Relaxed structures from a DFT study of SiC (F-43m); in tension along [110]

They can include metastable forms, forms that only their symmetry keeps from distorting, and reference structures, such as a clean host or a free molecule. Many lattices were held, and may come from another functional.

The crystal (SiC), relaxed in r2SCAN with its tensile strain held at 1% and its other strains free:
{"group": "Imm2", "cell": {"a": 3.081, "b": 3.11, "c": 4.339}, "sites": [["C", "2a", 0, 0, 0.7504], ["Si", "2b", 0, 0.5, 0.9996]]}

The crystal (SiC), relaxed in r2SCAN with its tensile strain held at 2.5% and its other strains free:
{"group": "Imm2", "cell": {"a": 3.084, "b": 3.156, "c": 4.317}, "sites": [["C", "2a", 0, 0, 0.751], ["Si", "2b", 0, 0.5, 0.999]]}

The crystal (SiC), relaxed in r2SCAN with its tensile strain held at 5% and its other strains free:
{"group": "Imm2", "cell": {"a": 3.09, "b": 3.233, "c": 4.278}, "sites": [["C", "2b", 0, 0.5, 0.7517], ["Si", "2a", 0, 0, 0.9983]]}

The crystal (SiC), relaxed in r2SCAN with its tensile strain held at 7.5% and its other strains free:
{"group": "Imm2", "cell": {"a": 3.093, "b": 3.31, "c": 4.239}, "sites": [["C", "2b", 0, 0.5, 0.7523], ["Si", "2a", 0, 0, 0.9977]]}

The crystal (SiC), relaxed in r2SCAN with its tensile strain held at 10% and its other strains free:
{"group": "Imm2", "cell": {"a": 3.098, "b": 3.387, "c": 4.198}, "sites": [["C", "2a", 0, 0, 0.7528], ["Si", "2b", 0, 0.5, 0.9972]]}

The crystal (SiC), relaxed in r2SCAN with its tensile strain held at 12.5% and its other strains free:
{"group": "Imm2", "cell": {"a": 3.101, "b": 3.464, "c": 4.157}, "sites": [["C", "2b", 0, 0.5, 0.7531], ["Si", "2a", 0, 0, 0.9969]]}

The crystal (SiC), relaxed in r2SCAN with its tensile strain held at 15% and its other strains free:
{"group": "Imm2", "cell": {"a": 3.105, "b": 3.541, "c": 4.115}, "sites": [["C", "2b", 0, 0.5, 0.7533], ["Si", "2a", 0, 0, 0.9967]]}

The crystal (SiC), relaxed in r2SCAN with its tensile strain held at 17.5% and its other strains free:
{"group": "Imm2", "cell": {"a": 3.108, "b": 3.618, "c": 4.073}, "sites": [["C", "2a", 0, 0, 0.7535], ["Si", "2b", 0, 0.5, 0.9965]]}

The crystal (SiC), relaxed in r2SCAN with its tensile strain held at 20% and its other strains free:
{"group": "Imm2", "cell": {"a": 3.111, "b": 3.695, "c": 4.029}, "sites": [["C", "2a", 0, 0, 0.7536], ["Si", "2b", 0, 0.5, 0.9964]]}

The crystal (SiC), relaxed in r2SCAN with its tensile strain held at 22.5% and its other strains free:
{"group": "Imm2", "cell": {"a": 3.113, "b": 3.772, "c": 3.982}, "sites": [["C", "2b", 0, 0.5, 0.7538], ["Si", "2a", 0, 0, 0.9962]]}

The crystal (SiC), relaxed in r2SCAN with its tensile strain held at 25% and its other strains free:
{"group": "Imm2", "cell": {"a": 3.112, "b": 3.849, "c": 3.93}, "sites": [["C", "2b", 0, 0.5, 0.7543], ["Si", "2a", 0, 0, 0.9957]]}

The crystal (SiC), relaxed in r2SCAN with its tensile strain held at 27.5% and its other strains free:
{"group": "Imm2", "cell": {"a": 3.112, "b": 3.926, "c": 3.876}, "sites": [["C", "2a", 0, 0, 0.755], ["Si", "2b", 0, 0.5, 0.995]]}

The crystal (SiC), relaxed in r2SCAN with its tensile strain held at 32.5% and its other strains free:
{"group": "Imm2", "cell": {"a": 3.108, "b": 4.08, "c": 3.773}, "sites": [["C", "2b", 0, 0.5, 0.7569], ["Si", "2a", 0, 0, 0.9931]]}

The crystal (SiC), relaxed in r2SCAN with its tensile strain held at 35% and its other strains free:
{"group": "Imm2", "cell": {"a": 3.104, "b": 4.157, "c": 3.729}, "sites": [["C", "2b", 0, 0.5, 0.7576], ["Si", "2a", 0, 0, 0.9924]]}

The crystal (SiC), relaxed in r2SCAN with its tensile strain held at 37.5% and its other strains free:
{"group": "Imm2", "cell": {"a": 3.103, "b": 4.234, "c": 3.688}, "sites": [["C", "2a", 0, 0, 0.7581], ["Si", "2b", 0, 0.5, 0.9919]]}

The crystal (SiC), relaxed in r2SCAN with its tensile strain held at 30% and its other strains free:
{"group": "Imm2", "cell": {"a": 3.11, "b": 4.003, "c": 3.83}, "sites": [["C", "2a", 0, 0, 0.7556], ["Si", "2b", 0, 0.5, 0.9944]]}

The crystal (SiC), relaxed in PBEsol with its tensile strain held at 1% and its other strains free:
{"group": "Imm2", "cell": {"a": 3.084, "b": 3.113, "c": 4.342}, "sites": [["C", "2b", 0, 0.5, 0.7505], ["Si", "2a", 0, 0, 0.9995]]}

The crystal (SiC), relaxed in PBEsol with its tensile strain held at 2.5% and its other strains free:
{"group": "Imm2", "cell": {"a": 3.087, "b": 3.16, "c": 4.318}, "sites": [["C", "2b", 0, 0.5, 0.7512], ["Si", "2a", 0, 0, 0.9988]]}

The crystal (SiC), relaxed in PBEsol with its tensile strain held at 5% and its other strains free:
{"group": "Imm2", "cell": {"a": 3.092, "b": 3.237, "c": 4.274}, "sites": [["C", "2b", 0, 0.5, 0.7521], ["Si", "2a", 0, 0, 0.9979]]}

The crystal (SiC), relaxed in PBEsol with its tensile strain held at 7.5% and its other strains free:
{"group": "Imm2", "cell": {"a": 3.097, "b": 3.314, "c": 4.23}, "sites": [["C", "2b", 0, 0.5, 0.7529], ["Si", "2a", 0, 0, 0.9971]]}

The crystal (SiC), relaxed in PBEsol with its tensile strain held at 10% and its other strains free:
{"group": "Imm2", "cell": {"a": 3.101, "b": 3.391, "c": 4.183}, "sites": [["C", "2a", 0, 0, 0.7536], ["Si", "2b", 0, 0.5, 0.9964]]}

The crystal (SiC), relaxed in PBEsol with its tensile strain held at 12.5% and its other strains free:
{"group": "Imm2", "cell": {"a": 3.106, "b": 3.468, "c": 4.135}, "sites": [["C", "2a", 0, 0, 0.7542], ["Si", "2b", 0, 0.5, 0.9958]]}

The crystal (SiC), relaxed in PBEsol with its tensile strain held at 15% and its other strains free:
{"group": "Imm2", "cell": {"a": 3.11, "b": 3.545, "c": 4.083}, "sites": [["C", "2a", 0, 0, 0.7548], ["Si", "2b", 0, 0.5, 0.9952]]}

The crystal (SiC), relaxed in PBEsol with its tensile strain held at 17.5% and its other strains free:
{"group": "Imm2", "cell": {"a": 3.113, "b": 3.622, "c": 4.025}, "sites": [["C", "2a", 0, 0, 0.7555], ["Si", "2b", 0, 0.5, 0.9945]]}

The crystal (SiC), relaxed in PBEsol with its tensile strain held at 20% and its other strains free:
{"group": "Imm2", "cell": {"a": 3.115, "b": 3.699, "c": 3.961}, "sites": [["C", "2b", 0, 0.5, 0.7565], ["Si", "2a", 0, 0, 0.9935]]}

The crystal (SiC), relaxed in PBEsol with its tensile strain held at 22.5% and its other strains free:
{"group": "Imm2", "cell": {"a": 3.114, "b": 3.776, "c": 3.889}, "sites": [["C", "2b", 0, 0.5, 0.7579], ["Si", "2a", 0, 0, 0.9921]]}

The crystal (SiC), relaxed in PBEsol with its tensile strain held at 25% and its other strains free:
{"group": "Imm2", "cell": {"a": 3.113, "b": 3.853, "c": 3.815}, "sites": [["C", "2b", 0, 0.5, 0.7597], ["Si", "2a", 0, 0, 0.9903]]}

The crystal (SiC), relaxed in PBEsol with its tensile strain held at 27.5% and its other strains free:
{"group": "Imm2", "cell": {"a": 3.108, "b": 3.93, "c": 3.743}, "sites": [["C", "2b", 0, 0.5, 0.762], ["Si", "2a", 0, 0, 0.988]]}

The crystal (SiC), relaxed in PBEsol with its tensile strain held at 35% and its other strains free:
{"group": "Imm2", "cell": {"a": 3.089, "b": 4.161, "c": 3.524}, "sites": [["C", "2a", 0, 0, 0.7702], ["Si", "2b", 0, 0.5, 0.9798]]}

The crystal (SiC), relaxed in PBEsol with its tensile strain held at 32.5% and its other strains free:
{"group": "Imm2", "cell": {"a": 3.097, "b": 4.084, "c": 3.598}, "sites": [["C", "2a", 0, 0, 0.7671], ["Si", "2b", 0, 0.5, 0.9829]]}

The crystal (SiC), relaxed in PBEsol with its tensile strain held at 30% and its other strains free:
{"group": "Imm2", "cell": {"a": 3.104, "b": 4.007, "c": 3.674}, "sites": [["C", "2a", 0, 0, 0.7642], ["Si", "2b", 0, 0.5, 0.9858]]}

The crystal (SiC), relaxed in RPBE with its tensile strain held at 1% and its other strains free:
{"group": "Imm2", "cell": {"a": 3.112, "b": 3.141, "c": 4.383}, "sites": [["C", "2a", 0, 0, 0.7504], ["Si", "2b", 0, 0.5, 0.9996]]}

The crystal (SiC), relaxed in RPBE with its tensile strain held at 2.5% and its other strains free:
{"group": "Imm2", "cell": {"a": 3.115, "b": 3.188, "c": 4.361}, "sites": [["C", "2a", 0, 0, 0.751], ["Si", "2b", 0, 0.5, 0.999]]}

The crystal (SiC), relaxed in RPBE with its tensile strain held at 5% and its other strains free:
{"group": "Imm2", "cell": {"a": 3.12, "b": 3.266, "c": 4.322}, "sites": [["C", "2a", 0, 0, 0.7518], ["Si", "2b", 0, 0.5, 0.9982]]}

The crystal (SiC), relaxed in RPBE with its tensile strain held at 7.5% and its other strains free:
{"group": "Imm2", "cell": {"a": 3.123, "b": 3.344, "c": 4.282}, "sites": [["C", "2b", 0, 0.5, 0.7524], ["Si", "2a", 0, 0, 0.9976]]}

The crystal (SiC), relaxed in RPBE with its tensile strain held at 10% and its other strains free:
{"group": "Imm2", "cell": {"a": 3.127, "b": 3.421, "c": 4.242}, "sites": [["C", "2b", 0, 0.5, 0.7528], ["Si", "2a", 0, 0, 0.9971]]}

The crystal (SiC), relaxed in RPBE with its tensile strain held at 12.5% and its other strains free:
{"group": "Imm2", "cell": {"a": 3.131, "b": 3.499, "c": 4.201}, "sites": [["C", "2a", 0, 0, 0.7532], ["Si", "2b", 0, 0.5, 0.9968]]}

The crystal (SiC), relaxed in RPBE with its tensile strain held at 15% and its other strains free:
{"group": "Imm2", "cell": {"a": 3.134, "b": 3.577, "c": 4.158}, "sites": [["C", "2b", 0, 0.5, 0.7535], ["Si", "2a", 0, 0, 0.9965]]}

The crystal (SiC), relaxed in RPBE with its tensile strain held at 17.5% and its other strains free:
{"group": "Imm2", "cell": {"a": 3.137, "b": 3.655, "c": 4.114}, "sites": [["C", "2b", 0, 0.5, 0.7537], ["Si", "2a", 0, 0, 0.9963]]}

The crystal (SiC), relaxed in RPBE with its tensile strain held at 20% and its other strains free:
{"group": "Imm2", "cell": {"a": 3.14, "b": 3.732, "c": 4.067}, "sites": [["C", "2a", 0, 0, 0.754], ["Si", "2b", 0, 0.5, 0.996]]}

The crystal (SiC), relaxed in RPBE with its tensile strain held at 22.5% and its other strains free:
{"group": "Imm2", "cell": {"a": 3.14, "b": 3.81, "c": 4.014}, "sites": [["C", "2a", 0, 0, 0.7545], ["Si", "2b", 0, 0.5, 0.9955]]}

The crystal (SiC), relaxed in RPBE with its tensile strain held at 25% and its other strains free:
{"group": "Imm2", "cell": {"a": 3.139, "b": 3.888, "c": 3.955}, "sites": [["C", "2b", 0, 0.5, 0.7553], ["Si", "2a", 0, 0, 0.9947]]}

The crystal (SiC), relaxed in RPBE with its tensile strain held at 27.5% and its other strains free:
{"group": "Imm2", "cell": {"a": 3.138, "b": 3.966, "c": 3.894}, "sites": [["C", "2a", 0, 0, 0.7564], ["Si", "2b", 0, 0.5, 0.9936]]}

The crystal (SiC), relaxed in RPBE with its tensile strain held at 32.5% and its other strains free:
{"group": "Imm2", "cell": {"a": 3.131, "b": 4.121, "c": 3.779}, "sites": [["C", "2b", 0, 0.5, 0.7591], ["Si", "2a", 0, 0, 0.9909]]}

The crystal (SiC), relaxed in RPBE with its tensile strain held at 35% and its other strains free:
{"group": "Imm2", "cell": {"a": 3.128, "b": 4.199, "c": 3.726}, "sites": [["C", "2b", 0, 0.5, 0.7603], ["Si", "2a", 0, 0, 0.9897]]}

The crystal (SiC), relaxed in RPBE with its tensile strain held at 37.5% and its other strains free:
{"group": "Imm2", "cell": {"a": 3.128, "b": 4.277, "c": 3.671}, "sites": [["C", "2a", 0, 0, 0.7613], ["Si", "2b", 0, 0.5, 0.9887]]}

The crystal (SiC), relaxed in RPBE with its tensile strain held at 30% and its other strains free:
{"group": "Imm2", "cell": {"a": 3.136, "b": 4.043, "c": 3.843}, "sites": [["C", "2a", 0, 0, 0.7573], ["Si", "2b", 0, 0.5, 0.9927]]}
